Relaxed structures: Fm-3m Au(111) on Fm-3m PbSe(111)

9 cells of Au(111) on 4 of PbSe(111), with [1-10] along [10-1]; the film is strained by −0.4% and −0.4% in the plane and +0.5% along its normal. The learned potential PET-MAD placed the film on the substrate, for up to three pairs of terminations. DFT then relaxed up to 6 Å on each side of the interface, with the rest of the substrate held and the rest of the film rigid, and the same atoms of each slab alone.

The strained slab of Fm-3m Au(111) alone (Au45), relaxed in r2SCAN+rVV10:
45
Lattice="-8.6904 0 0 4.3452 -7.5261 0 0 0 23.04" pbc="T T F"
Au -2.807 -5.343 6.752
Au 0.09 -5.343 6.752
Au 2.986 -5.343 6.752
Au -4.256 -2.834 6.752
Au -1.36 -2.834 6.752
Au 1.538 -2.834 6.752
Au -5.704 -0.325 6.752
Au -2.807 -0.325 6.752
Au 0.089 -0.326 6.752
Au -2.8 -7.018 9.156
Au 0.097 -7.017 9.156
Au 2.994 -7.018 9.156
Au -4.248 -4.509 9.155
Au -1.351 -4.509 9.156
Au 1.546 -4.509 9.156
Au -5.696 -2 9.156
Au -2.799 -2 9.156
Au 0.097 -2 9.155
Au -4.211 -6.2 11.526
Au -1.314 -6.2 11.526
Au 1.583 -6.2 11.526
Au -5.659 -3.691 11.526
Au -2.763 -3.691 11.526
Au 0.134 -3.691 11.526
Au -7.108 -1.183 11.526
Au -4.211 -1.183 11.526
Au -1.314 -1.183 11.526
Au -2.761 -5.366 13.911
Au 0.136 -5.366 13.911
Au 3.032 -5.366 13.911
Au -4.21 -2.857 13.911
Au -1.313 -2.857 13.911
Au 1.584 -2.857 13.911
Au -5.658 -0.348 13.911
Au -2.761 -0.348 13.911
Au 0.136 -0.348 13.911
Au -2.759 -7.034 16.355
Au 0.138 -7.034 16.355
Au 3.035 -7.034 16.355
Au -4.207 -4.526 16.355
Au -1.311 -4.526 16.355
Au 1.586 -4.526 16.355
Au -5.656 -2.017 16.355
Au -2.759 -2.017 16.355
Au 0.138 -2.017 16.355
